Relaxed structures from a DFT study of these cases:
- atomic N on the Si-terminated tetragonal WSi2(112) surface; 1.2 N atoms/nm²
- subsurface interstitial N under the Si-terminated tetragonal WSi2(112) surface; 1.2 N atoms/nm²
- inward diffusion of N at the Si-terminated tetragonal WSi2(112) surface; 1.2 N atoms/nm²
- outward diffusion of N at the Si-terminated tetragonal WSi2(112) surface; 1.2 N atoms/nm²
- the transition state for diffusion of N into the Si-terminated tetragonal WSi2(112) surface; 1.2 N atoms/nm²

They can include metastable forms, forms that only their symmetry keeps from distorting, and reference structures, such as a clean host or a free molecule. Many lattices were held, and may come from another functional. Learned potentials proposed many of the starting structures, and made any amorphous part.

A slab (1 N, 48 Si and 20 W atoms), relaxed in rev-vdW-DF2 with the first 20 atoms held:
69
Lattice="9.1245 0 0 -4.5622 9.0855 0 0 0 24" pbc="T T F"
Si 2.281 3.577 5.5
Si 6.843 3.577 5.5
Si -2.281 8.12 5.5
Si 2.281 8.12 5.5
Si 0 2.423 6.17
Si 4.562 2.423 6.17
Si 0 6.966 6.17
Si 4.562 6.966 6.17
W 2.281 1.302 6.821
W 6.843 1.302 6.821
W -2.281 5.844 6.821
W 2.281 5.844 6.821
Si 0 0.18 7.473
Si 4.562 0.18 7.473
Si 0 4.723 7.473
Si 4.562 4.723 7.473
Si 2.281 3.569 8.143
Si 6.843 3.569 8.143
Si -2.281 8.111 8.143
Si 2.281 8.111 8.143
W -0.002 2.44 8.816
W 4.564 2.439 8.815
W 0 6.979 8.819
W 4.563 6.981 8.818
Si 2.28 1.303 9.415
Si 6.844 1.301 9.416
Si -2.282 5.842 9.416
Si 2.281 5.844 9.421
Si 0 0.158 10.11
Si 4.565 0.155 10.108
Si 0.003 4.696 10.116
Si 4.564 4.699 10.109
W 2.284 3.574 10.765
W 6.842 3.572 10.776
W -2.284 8.109 10.763
W 2.282 8.111 10.768
Si 4.563 2.448 11.451
Si -0.002 2.456 11.462
Si 0.004 6.979 11.455
Si 4.562 6.989 11.46
Si 2.281 1.292 12.082
Si 6.844 1.297 12.097
Si -2.285 5.84 12.081
Si 2.281 5.836 12.106
W -0.001 0.174 12.732
W 4.563 0.156 12.724
W 0.004 4.704 12.765
W 4.561 4.708 12.759
Si -2.274 8.091 13.349
Si 2.279 3.552 13.361
Si 6.839 3.558 13.37
Si 2.288 8.095 13.36
Si 4.552 2.419 14.137
Si 0.01 2.418 14.204
Si 0.002 7.016 14.248
Si 4.568 7.001 14.229
W 2.292 1.254 14.647
W 6.839 1.274 14.664
W -2.271 5.806 14.672
W 2.311 5.818 14.673
Si -0.043 0.188 15.352
Si 4.538 0.193 15.352
Si 0.191 4.643 15.387
Si 4.582 4.695 15.387
Si 2.441 3.456 15.893
Si -2.525 8.047 15.872
Si 2.103 8.046 15.89
Si 6.682 3.43 15.967
N -1.3 4.717 16.265

A slab (1 N, 48 Si and 20 W atoms), relaxed in rev-vdW-DF2 with the first 20 atoms held:
69
Lattice="9.1245 0 0 -4.5622 9.0855 0 0 0 24" pbc="T T F"
Si 2.281 3.577 5.5
Si 6.843 3.577 5.5
Si -2.281 8.12 5.5
Si 2.281 8.12 5.5
Si 0 2.423 6.17
Si 4.562 2.423 6.17
Si 0 6.966 6.17
Si 4.562 6.966 6.17
W 2.281 1.302 6.821
W 6.843 1.302 6.821
W -2.281 5.844 6.821
W 2.281 5.844 6.821
Si 0 0.18 7.473
Si 4.562 0.18 7.473
Si 0 4.723 7.473
Si 4.562 4.723 7.473
Si 2.281 3.569 8.143
Si 6.843 3.569 8.143
Si -2.281 8.111 8.143
Si 2.281 8.111 8.143
W -0.001 2.434 8.81
W 4.562 2.438 8.81
W 0 6.983 8.807
W 4.563 6.983 8.818
Si 2.28 1.299 9.419
Si 6.843 1.299 9.419
Si -2.284 5.844 9.418
Si 2.283 5.844 9.418
Si 0.001 0.155 10.118
Si 4.563 0.165 10.135
Si 0.002 4.692 10.104
Si 4.564 4.704 10.107
W 2.275 3.569 10.758
W 6.849 3.569 10.759
W -2.279 8.112 10.775
W 2.279 8.111 10.776
Si 0.002 2.419 11.448
Si 4.563 2.449 11.431
Si 0 6.979 11.401
Si 4.562 7.005 11.482
Si 2.291 1.294 12.108
Si 6.835 1.294 12.111
Si -2.295 5.843 12.095
Si 2.296 5.842 12.099
W 0.001 0.17 12.737
W 4.565 0.168 12.732
W 0.002 4.69 12.715
W 4.561 4.71 12.723
Si 2.276 3.549 13.349
Si 6.864 3.551 13.35
Si -2.331 8.105 13.377
Si 2.328 8.104 13.379
Si 4.553 2.498 14.04
Si 0.004 6.9 13.955
Si -0.014 2.441 14.265
Si 4.57 7.055 14.446
W 2.315 1.255 14.699
W 6.828 1.258 14.702
W -2.254 5.804 14.658
W 2.263 5.793 14.668
Si -0.04 4.737 15.343
Si 4.522 4.741 15.343
Si 0.003 0.213 15.422
Si 4.567 0.749 15.668
Si 2.021 3.471 15.84
Si 6.591 3.493 15.837
Si -1.653 7.92 15.864
Si 1.67 7.911 15.867
N 0.009 8.285 16.51

A slab (1 N, 48 Si and 20 W atoms), relaxed in rev-vdW-DF2 with the first 20 atoms held:
69
Lattice="9.1245 0 0 -4.5622 9.0855 0 0 0 24" pbc="T T F"
Si 2.281 3.577 5.5
Si 6.843 3.577 5.5
Si -2.281 8.12 5.5
Si 2.281 8.12 5.5
Si 0 2.423 6.17
Si 4.562 2.423 6.17
Si 0 6.966 6.17
Si 4.562 6.966 6.17
W 2.281 1.302 6.821
W 6.843 1.302 6.821
W -2.281 5.844 6.821
W 2.281 5.844 6.821
Si 0 0.18 7.473
Si 4.562 0.18 7.473
Si 0 4.723 7.473
Si 4.562 4.723 7.473
Si 2.281 3.569 8.143
Si 6.843 3.569 8.143
Si -2.281 8.111 8.143
Si 2.281 8.111 8.143
W 0 2.44 8.821
W 4.563 2.442 8.818
W 0 6.981 8.824
W 4.562 6.982 8.821
Si 2.282 1.302 9.42
Si 6.841 1.302 9.42
Si -2.283 5.843 9.42
Si 2.282 5.843 9.42
Si 0.001 0.154 10.105
Si 4.564 0.157 10.111
Si 0.002 4.695 10.102
Si 4.564 4.707 10.108
W 2.292 3.576 10.775
W 6.835 3.576 10.775
W -2.28 8.111 10.771
W 2.283 8.112 10.771
Si -0.001 2.451 11.448
Si 4.563 2.452 11.461
Si 0.001 6.978 11.455
Si 4.563 6.979 11.473
Si 2.292 1.294 12.095
Si 6.837 1.294 12.096
Si -2.274 5.839 12.087
Si 2.278 5.839 12.086
W 0.002 0.173 12.726
W 4.562 0.155 12.731
W 0.002 4.692 12.754
W 4.566 4.682 12.777
Si 2.287 3.529 13.394
Si 6.841 3.529 13.396
Si -2.29 8.089 13.361
Si 2.29 8.091 13.361
Si 0.004 2.45 14.144
Si 4.566 2.396 14.162
Si 0.001 7.009 14.241
Si 4.557 7.268 14.34
W -2.292 5.801 14.626
W 2.296 5.803 14.624
W 2.261 1.252 14.671
W 6.872 1.25 14.671
N 4.564 5.551 14.832
Si 4.565 0.172 15.352
Si 0.004 0.268 15.445
Si 0.003 4.761 15.352
Si 4.577 4.14 15.898
Si -2.213 8.019 15.919
Si 2.201 8.017 15.923
Si 2.167 3.468 15.954
Si 6.978 3.462 15.962

A slab (1 N, 48 Si and 20 W atoms), relaxed in rev-vdW-DF2 with the first 20 atoms held:
69
Lattice="9.1245 0 0 -4.5622 9.0855 0 0 0 24" pbc="T T F"
Si 2.281 3.577 5.5
Si 6.843 3.577 5.5
Si -2.281 8.12 5.5
Si 2.281 8.12 5.5
Si 0 2.423 6.17
Si 4.562 2.423 6.17
Si 0 6.966 6.17
Si 4.562 6.966 6.17
W 2.281 1.302 6.821
W 6.843 1.302 6.821
W -2.281 5.844 6.821
W 2.281 5.844 6.821
Si 0 0.18 7.473
Si 4.562 0.18 7.473
Si 0 4.723 7.473
Si 4.562 4.723 7.473
Si 2.281 3.569 8.143
Si 6.843 3.569 8.143
Si -2.281 8.111 8.143
Si 2.281 8.111 8.143
W -0.001 2.436 8.829
W 4.561 2.438 8.818
W 0.004 6.982 8.824
W 4.56 6.983 8.819
Si 2.282 1.303 9.418
Si 6.839 1.3 9.42
Si -2.283 5.843 9.411
Si 2.28 5.847 9.424
Si 0.004 0.15 10.108
Si 4.563 0.154 10.103
Si 0.001 4.699 10.113
Si 4.558 4.699 10.109
W 2.273 3.562 10.777
W 6.844 3.568 10.761
W -2.296 8.115 10.757
W 2.298 8.124 10.786
Si -0.01 2.444 11.462
Si 4.562 2.442 11.458
Si 0.005 6.989 11.457
Si 4.56 6.996 11.461
Si 2.28 1.289 12.093
Si 6.848 1.296 12.101
Si -2.289 5.824 12.069
Si 2.273 5.848 12.114
W 4.556 0.163 12.722
W -0.003 4.706 12.741
W 4.542 4.696 12.721
W 0.014 0.16 12.872
Si 6.819 3.559 13.348
Si -2.195 8.054 13.303
Si 2.248 3.558 13.365
Si 2.296 8.125 13.393
Si -0.065 2.518 14.248
Si 4.531 2.469 14.228
Si 4.565 6.97 14.166
Si -0.019 7.001 14.258
W 2.171 1.218 14.647
W -2.301 5.813 14.614
W 6.746 1.314 14.66
W 2.3 5.822 14.674
N -4.069 8.837 15.061
Si 4.474 0.198 15.327
Si 4.556 4.744 15.339
Si -0.004 4.732 15.382
Si 2.442 3.444 15.89
Si 6.808 3.556 15.884
Si -2.598 7.969 15.903
Si 1.996 8.048 15.874
Si -0.356 0.801 16.231

A slab (1 N, 48 Si and 20 W atoms), relaxed in rev-vdW-DF2 with the first 20 atoms held:
69
Lattice="9.1245 0 0 -4.5622 9.0855 0 0 0 24" pbc="T T F"
Si 2.281 3.577 5.5
Si 6.843 3.577 5.5
Si -2.281 8.12 5.5
Si 2.281 8.12 5.5
Si 0 2.423 6.17
Si 4.562 2.423 6.17
Si 0 6.966 6.17
Si 4.562 6.966 6.17
W 2.281 1.302 6.821
W 6.843 1.302 6.821
W -2.281 5.844 6.821
W 2.281 5.844 6.821
Si 0 0.18 7.473
Si 4.562 0.18 7.473
Si 0 4.723 7.473
Si 4.562 4.723 7.473
Si 2.281 3.569 8.143
Si 6.843 3.569 8.143
Si -2.281 8.111 8.143
Si 2.281 8.111 8.143
W 0.006 2.439 8.823
W 4.557 2.443 8.801
W -0.004 6.985 8.824
W 4.566 6.983 8.826
Si 2.282 1.296 9.417
Si 6.845 1.303 9.411
Si -2.276 5.843 9.421
Si 2.277 5.846 9.423
Si 0.007 0.154 10.115
Si 4.554 0.162 10.096
Si 0.002 4.704 10.117
Si 4.558 4.695 10.107
W 2.277 3.567 10.773
W 6.851 3.573 10.763
W -2.278 8.097 10.813
W 2.28 8.114 10.763
Si 4.572 2.458 11.425
Si 4.554 6.97 11.44
Si 0.006 2.441 11.468
Si -0.005 6.999 11.48
Si 2.277 1.281 12.073
Si 6.864 1.298 12.079
Si -2.289 5.808 12.105
Si 2.258 5.834 12.104
W 0.01 0.127 12.742
W 4.62 0.252 12.666
W -0.013 4.706 12.755
W 4.536 4.702 12.758
Si 2.279 3.542 13.394
Si 6.847 3.51 13.35
Si 2.233 8.094 13.361
Si -2.417 7.971 13.458
Si 4.473 6.964 14.136
Si 0.015 2.408 14.212
Si 4.598 2.467 14.206
Si -0.149 6.801 14.426
N -0.843 8.519 14.38
W 2.34 1.285 14.618
W 6.887 1.208 14.666
W -2.383 5.672 14.69
W 2.182 5.817 14.671
Si 0.084 0.17 15.402
Si -0.1 4.601 15.413
Si 4.424 4.675 15.393
Si 4.541 0.443 15.758
Si 6.594 3.363 15.875
Si 2.058 8.029 15.892
Si 2.012 3.426 15.972
Si -3.54 7.18 16.361

A slab (1 N, 48 Si and 20 W atoms), relaxed in rev-vdW-DF2 with the first 20 atoms held:
69
Lattice="9.1245 0 0 -4.5622 9.0855 0 0 0 24" pbc="T T F"
Si 2.281 3.577 5.5
Si 6.843 3.577 5.5
Si -2.281 8.12 5.5
Si 2.281 8.12 5.5
Si 0 2.423 6.17
Si 4.562 2.423 6.17
Si 0 6.966 6.17
Si 4.562 6.966 6.17
W 2.281 1.302 6.821
W 6.843 1.302 6.821
W -2.281 5.844 6.821
W 2.281 5.844 6.821
Si 0 0.18 7.473
Si 4.562 0.18 7.473
Si 0 4.723 7.473
Si 4.562 4.723 7.473
Si 2.281 3.569 8.143
Si 6.843 3.569 8.143
Si -2.281 8.111 8.143
Si 2.281 8.111 8.143
W -0.015 2.449 8.813
W 4.568 2.428 8.836
W 0.003 6.995 8.846
W 4.566 6.981 8.843
Si 2.217 1.329 9.337
Si 6.874 1.305 9.431
Si -2.273 5.811 9.421
Si 2.283 5.844 9.433
Si 4.641 0.187 10.02
Si 0.009 0.145 10.137
Si 0.012 4.693 10.127
Si 4.565 4.694 10.123
W 2.282 3.55 10.783
W 6.879 3.561 10.77
W -2.336 7.979 10.778
W 2.268 8.105 10.8
N 3.503 0.409 11.379
Si -0.016 2.422 11.461
Si 4.65 2.527 11.493
Si 0.041 6.911 11.504
Si 4.563 6.952 11.506
Si 6.834 1.263 12.118
Si 2.21 1.381 12.131
Si -2.261 5.795 12.144
Si 2.299 5.8 12.136
W 0.036 0.127 12.761
W 0.026 4.66 12.765
W 4.579 4.694 12.779
W 4.682 0.03 12.983
Si 2.324 3.541 13.4
Si 6.87 3.512 13.396
Si 2.374 8.027 13.397
Si -2.283 8.022 13.452
Si 0.023 2.426 14.282
Si 4.586 2.427 14.255
Si 0.01 6.912 14.283
Si 4.579 6.947 14.32
W 2.324 1.222 14.664
W 6.878 1.229 14.69
W -2.248 5.742 14.715
W 2.322 5.749 14.716
Si -0.005 0.162 15.4
Si -0.006 4.65 15.397
Si 4.562 4.664 15.407
Si 4.528 0.234 15.584
Si 2.135 3.424 15.914
Si 6.651 3.413 15.924
Si -2.482 7.96 15.932
Si 1.904 7.967 15.874

A slab (1 N, 48 Si and 20 W atoms), relaxed in rev-vdW-DF2 with the first 20 atoms held:
69
Lattice="9.1245 0 0 -4.5622 9.0855 0 0 0 24" pbc="T T F"
Si 2.281 3.577 5.5
Si 6.843 3.577 5.5
Si -2.281 8.12 5.5
Si 2.281 8.12 5.5
Si 0 2.423 6.17
Si 4.562 2.423 6.17
Si 0 6.966 6.17
Si 4.562 6.966 6.17
W 2.281 1.302 6.821
W 6.843 1.302 6.821
W -2.281 5.844 6.821
W 2.281 5.844 6.821
Si 0 0.18 7.473
Si 4.562 0.18 7.473
Si 0 4.723 7.473
Si 4.562 4.723 7.473
Si 2.281 3.569 8.143
Si 6.843 3.569 8.143
Si -2.281 8.111 8.143
Si 2.281 8.111 8.143
W 0.003 2.44 8.823
W 4.557 2.444 8.813
W -0.009 6.979 8.831
W 4.575 6.989 8.844
Si 2.298 1.29 9.414
Si 6.835 1.3 9.407
Si 2.284 5.838 9.421
Si -2.289 5.851 9.424
Si -0.027 0.158 10.101
Si 4.583 0.164 10.088
Si 0.001 4.699 10.105
Si 4.556 4.696 10.116
W 2.282 3.54 10.781
W 6.831 3.589 10.758
W -2.267 8.125 10.804
W 2.273 8.096 10.756
Si -0.097 2.477 11.438
Si 4.567 2.426 11.474
Si 0.023 6.941 11.464
Si 4.528 6.963 11.501
Si 1.983 1.373 12.025
Si 6.876 1.342 12.07
Si -2.273 5.824 12.11
Si 2.279 5.801 12.12
W 4.824 0.101 12.73
W 9.003 0.146 12.724
W -0.009 4.669 12.747
W 4.552 4.673 12.741
N 2.887 0.019 12.809
Si 2.292 3.517 13.374
Si 6.832 3.532 13.388
Si 2.329 7.998 13.433
Si -2.743 7.907 13.531
Si 4.564 2.407 14.242
Si 0.02 6.96 14.231
Si -0.026 2.433 14.265
Si 4.447 6.899 14.539
W 2.23 1.19 14.608
W 6.833 1.221 14.666
W 2.247 5.727 14.7
W -2.305 5.767 14.673
Si -0.021 0.135 15.383
Si 4.598 0.157 15.409
Si 4.566 4.597 15.376
Si -0.012 4.672 15.371
Si 2.359 3.373 15.914
Si 6.971 3.419 15.945
Si -1.957 7.983 15.94
Si 2.271 7.974 15.995

A slab (1 N, 48 Si and 20 W atoms), relaxed in rev-vdW-DF2 with the first 20 atoms held:
69
Lattice="9.1245 0 0 -4.5622 9.0855 0 0 0 24" pbc="T T F"
Si 2.281 3.577 5.5
Si 6.843 3.577 5.5
Si -2.281 8.12 5.5
Si 2.281 8.12 5.5
Si 0 2.423 6.17
Si 4.562 2.423 6.17
Si 0 6.966 6.17
Si 4.562 6.966 6.17
W 2.281 1.302 6.821
W 6.843 1.302 6.821
W -2.281 5.844 6.821
W 2.281 5.844 6.821
Si 0 0.18 7.473
Si 4.562 0.18 7.473
Si 0 4.723 7.473
Si 4.562 4.723 7.473
Si 2.281 3.569 8.143
Si 6.843 3.569 8.143
Si -2.281 8.111 8.143
Si 2.281 8.111 8.143
W 0 2.424 8.836
W 0 6.949 8.76
W 4.561 2.43 8.881
W 4.562 7.003 8.86
Si -2.294 5.839 9.431
Si 2.292 5.84 9.432
Si 2.272 1.326 9.477
Si 6.853 1.327 9.476
Si 4.565 0.149 9.874
Si 0.002 4.625 10.066
Si 0 0.17 10.154
Si 4.563 4.725 10.165
W 2.271 3.605 10.802
W 6.853 3.605 10.801
W -2.276 8.141 10.811
W 2.272 8.141 10.811
Si -0.001 6.743 11.281
Si 0.002 2.471 11.525
Si 4.563 7.03 11.51
N -0.004 8.485 11.467
Si 4.564 2.489 11.564
Si 2.273 1.36 12.182
Si 6.854 1.362 12.183
Si -2.284 5.896 12.174
Si 2.283 5.894 12.174
W 0 0.203 12.821
W 0 4.769 12.765
W 4.562 4.767 12.783
W 4.562 0.377 13.192
Si 2.282 3.608 13.414
Si 6.847 3.608 13.417
Si 2.291 8.141 13.447
Si -2.281 8.142 13.459
Si -0.018 7.076 14.315
Si 4.55 7.065 14.299
Si -0.007 2.54 14.363
Si 4.554 2.615 14.41
W -2.29 5.843 14.736
W 2.288 5.849 14.744
W 2.28 1.338 14.763
W 6.858 1.329 14.758
Si -0.029 4.794 15.398
Si 4.543 4.82 15.422
Si -0.024 0.24 15.475
Si 4.499 0.24 15.78
Si 2.14 3.549 15.946
Si -2.454 8.051 15.942
Si 2.026 8.059 15.923
Si 6.677 3.532 15.951

A slab (1 N, 48 Si and 20 W atoms), relaxed in rev-vdW-DF2 with the first 20 atoms held:
69
Lattice="9.1245 0 0 -4.5622 9.0855 0 0 0 24" pbc="T T F"
Si 2.281 3.577 5.5
Si 6.843 3.577 5.5
Si -2.281 8.12 5.5
Si 2.281 8.12 5.5
Si 0 2.423 6.17
Si 4.562 2.423 6.17
Si 0 6.966 6.17
Si 4.562 6.966 6.17
W 2.281 1.302 6.821
W 6.843 1.302 6.821
W -2.281 5.844 6.821
W 2.281 5.844 6.821
Si 0 0.18 7.473
Si 4.562 0.18 7.473
Si 0 4.723 7.473
Si 4.562 4.723 7.473
Si 2.281 3.569 8.143
Si 6.843 3.569 8.143
Si -2.281 8.111 8.143
Si 2.281 8.111 8.143
W 0.002 2.437 8.816
W 4.559 2.438 8.812
W -0.005 6.983 8.814
W 4.567 6.984 8.815
Si 2.281 1.3 9.421
Si 6.842 1.3 9.418
Si -2.281 5.847 9.421
Si 2.28 5.846 9.417
Si 0.002 0.157 10.109
Si 4.565 0.159 10.108
Si 0 4.702 10.112
Si 4.564 4.702 10.11
W 2.28 3.574 10.762
W 6.843 3.571 10.757
W -2.281 8.114 10.79
W 2.281 8.112 10.754
Si -0.002 2.447 11.463
Si 4.566 2.45 11.456
Si -0.001 6.994 11.465
Si 4.566 6.997 11.469
Si 2.286 1.299 12.089
Si 6.847 1.298 12.093
Si -2.283 5.836 12.094
Si 2.283 5.84 12.089
W 0.002 0.163 12.747
W 4.57 0.172 12.722
W -0.007 4.711 12.738
W 4.569 4.713 12.739
Si 6.864 3.542 13.343
Si 2.274 3.562 13.347
Si -2.279 8.122 13.4
Si 2.283 8.104 13.353
Si 4.557 2.459 14.21
Si 0.018 7.013 14.196
Si 4.506 7 14.182
Si -0.018 2.453 14.281
W 2.295 1.323 14.661
W 6.838 1.266 14.659
W 2.286 5.81 14.661
W -2.273 5.869 14.769
Si 4.52 4.724 15.342
Si -0.049 0.161 15.377
Si 4.495 0.203 15.353
Si -0.025 4.718 15.351
Si 6.599 3.441 15.865
Si 2.143 3.503 15.854
Si 1.959 8.032 15.886
N -2.429 7.195 16.056
Si -2.629 8.74 16.799

A slab (1 N, 48 Si and 20 W atoms), relaxed in rev-vdW-DF2 with the first 20 atoms held:
69
Lattice="9.1245 0 0 -4.5622 9.0855 0 0 0 24" pbc="T T F"
Si 2.281 3.577 5.5
Si 6.843 3.577 5.5
Si -2.281 8.12 5.5
Si 2.281 8.12 5.5
Si 0 2.423 6.17
Si 4.562 2.423 6.17
Si 0 6.966 6.17
Si 4.562 6.966 6.17
W 2.281 1.302 6.821
W 6.843 1.302 6.821
W -2.281 5.844 6.821
W 2.281 5.844 6.821
Si 0 0.18 7.473
Si 4.562 0.18 7.473
Si 0 4.723 7.473
Si 4.562 4.723 7.473
Si 2.281 3.569 8.143
Si 6.843 3.569 8.143
Si -2.281 8.111 8.143
Si 2.281 8.111 8.143
W -0.001 2.438 8.81
W 4.562 2.435 8.81
W 0 6.983 8.818
W 4.562 6.983 8.807
Si 2.281 1.299 9.419
Si 6.842 1.299 9.419
Si -2.279 5.844 9.418
Si 2.278 5.844 9.418
Si 0.001 0.165 10.135
Si 4.563 0.155 10.118
Si 0.002 4.704 10.107
Si 4.564 4.692 10.104
W 2.286 3.569 10.759
W 6.838 3.569 10.758
W -2.283 8.111 10.776
W 2.283 8.112 10.775
Si 0.001 2.449 11.431
Si 4.564 2.42 11.449
Si 4.563 6.98 11.402
Si 0.001 7.006 11.483
Si 2.272 1.294 12.11
Si 6.853 1.294 12.108
Si -2.265 5.842 12.098
Si 2.268 5.843 12.095
W 0.002 0.168 12.733
W 4.563 0.17 12.737
W -0.001 4.711 12.724
W 4.565 4.69 12.716
Si 6.838 3.549 13.349
Si 2.302 3.551 13.35
Si -2.234 8.103 13.378
Si 2.232 8.105 13.377
Si -0.009 2.502 14.042
Si 4.566 6.899 13.955
Si 4.549 2.442 14.265
Si 0.008 7.055 14.444
W 2.266 1.258 14.701
W 6.876 1.256 14.698
W -2.299 5.793 14.668
W 2.308 5.804 14.658
Si -0.039 4.742 15.345
Si 4.524 4.736 15.343
Si 4.566 0.212 15.421
Si 0.005 0.745 15.659
Si 2.031 3.491 15.838
Si 6.59 3.472 15.843
Si -2.891 7.91 15.868
Si 2.908 7.92 15.866
N 4.571 8.286 16.511

A slab (1 N, 48 Si and 20 W atoms), relaxed in rev-vdW-DF2 with the first 20 atoms held:
69
Lattice="9.1245 0 0 -4.5622 9.0855 0 0 0 24" pbc="T T F"
Si 2.281 3.577 5.5
Si 6.843 3.577 5.5
Si -2.281 8.12 5.5
Si 2.281 8.12 5.5
Si 0 2.423 6.17
Si 4.562 2.423 6.17
Si 0 6.966 6.17
Si 4.562 6.966 6.17
W 2.281 1.302 6.821
W 6.843 1.302 6.821
W -2.281 5.844 6.821
W 2.281 5.844 6.821
Si 0 0.18 7.473
Si 4.562 0.18 7.473
Si 0 4.723 7.473
Si 4.562 4.723 7.473
Si 2.281 3.569 8.143
Si 6.843 3.569 8.143
Si -2.281 8.111 8.143
Si 2.281 8.111 8.143
W 4.567 2.44 8.848
W -0.003 6.984 8.817
W 4.551 6.98 8.815
W -0.002 2.431 8.855
Si 2.284 1.295 9.427
Si 6.853 1.3 9.437
Si 2.282 5.838 9.415
Si -2.291 5.856 9.406
Si -0.017 0.116 10.105
Si 4.558 0.153 10.114
Si 0.027 4.719 10.069
Si 4.559 4.7 10.115
W 6.82 3.625 10.717
W 2.258 3.552 10.795
W -2.294 8.111 10.777
W 2.293 8.094 10.763
Si 0.088 2.273 11.439
Si -0.007 7.024 11.438
Si 4.564 2.421 11.491
Si 4.56 6.974 11.47
Si 6.77 1.163 12.134
Si 2.316 5.834 12.084
Si -2.316 5.867 12.103
Si 2.288 1.271 12.155
N -1.038 3.258 12.384
W 4.583 4.653 12.75
W 0.059 4.885 12.726
W -0.003 0.105 12.779
W 4.529 0.128 12.766
Si 2.245 3.528 13.393
Si 2.283 8.049 13.39
Si -2.292 8.066 13.388
Si 6.716 3.444 13.509
Si 4.555 6.924 14.229
Si 4.527 2.407 14.294
Si -0.012 7.004 14.285
W 2.277 1.22 14.703
W 6.816 1.205 14.704
Si 0.03 2.301 14.708
W -2.268 5.74 14.662
W 2.268 5.76 14.67
Si 0.021 4.685 15.337
Si 9.103 0.007 15.433
Si 4.528 0.127 15.403
Si 4.59 4.689 15.38
Si -2.321 7.942 15.925
Si 2.124 7.95 15.923
Si 2.49 3.444 15.959
Si 7.015 3.435 15.978

A slab (1 N, 48 Si and 20 W atoms), relaxed in rev-vdW-DF2 with the first 20 atoms held:
69
Lattice="9.1245 0 0 -4.5622 9.0855 0 0 0 24" pbc="T T F"
Si 2.281 3.577 5.5
Si 6.843 3.577 5.5
Si -2.281 8.12 5.5
Si 2.281 8.12 5.5
Si 0 2.423 6.17
Si 4.562 2.423 6.17
Si 0 6.966 6.17
Si 4.562 6.966 6.17
W 2.281 1.302 6.821
W 6.843 1.302 6.821
W -2.281 5.844 6.821
W 2.281 5.844 6.821
Si 0 0.18 7.473
Si 4.562 0.18 7.473
Si 0 4.723 7.473
Si 4.562 4.723 7.473
Si 2.281 3.569 8.143
Si 6.843 3.569 8.143
Si -2.281 8.111 8.143
Si 2.281 8.111 8.143
W -0.001 2.44 8.807
W 4.563 2.441 8.829
W -0.004 6.984 8.832
W 4.565 6.983 8.826
Si 2.28 1.303 9.426
Si 6.845 1.299 9.402
Si -2.283 5.849 9.418
Si 2.281 5.842 9.418
Si 4.556 0.149 10.106
Si 0.002 0.153 10.117
Si 0.004 4.703 10.105
Si 4.564 4.7 10.113
W 2.275 3.565 10.78
W 6.85 3.567 10.78
W -2.3 8.118 10.793
W 2.303 8.108 10.774
Si -0.001 2.445 11.387
Si 4.549 2.443 11.45
Si 4.565 6.983 11.447
Si 0.007 6.97 11.467
Si 6.775 1.272 12.031
Si 2.286 1.31 12.139
Si -2.262 5.836 12.098
Si 2.276 5.828 12.109
W 4.564 0.148 12.732
W 0.013 4.676 12.735
W 4.566 4.705 12.743
W -0.005 0.285 12.819
Si 2.31 3.547 13.4
Si 6.862 3.546 13.362
Si -2.27 8.106 13.384
Si 2.296 8.093 13.373
N -0.462 2.377 13.623
Si 4.616 2.458 14.218
Si 0.029 7.022 14.183
Si 4.59 6.971 14.182
W 6.948 1.292 14.596
W 2.375 1.248 14.729
W -2.238 5.792 14.653
W 2.315 5.81 14.684
Si 0.19 2.472 15.26
Si 4.633 4.763 15.349
Si 0.04 0.047 15.442
Si 4.614 0.169 15.369
Si 0.044 4.862 15.423
Si 2.212 8.039 15.937
Si 2.598 3.482 15.978
Si 6.742 3.485 16.007
Si -2.291 7.991 15.953
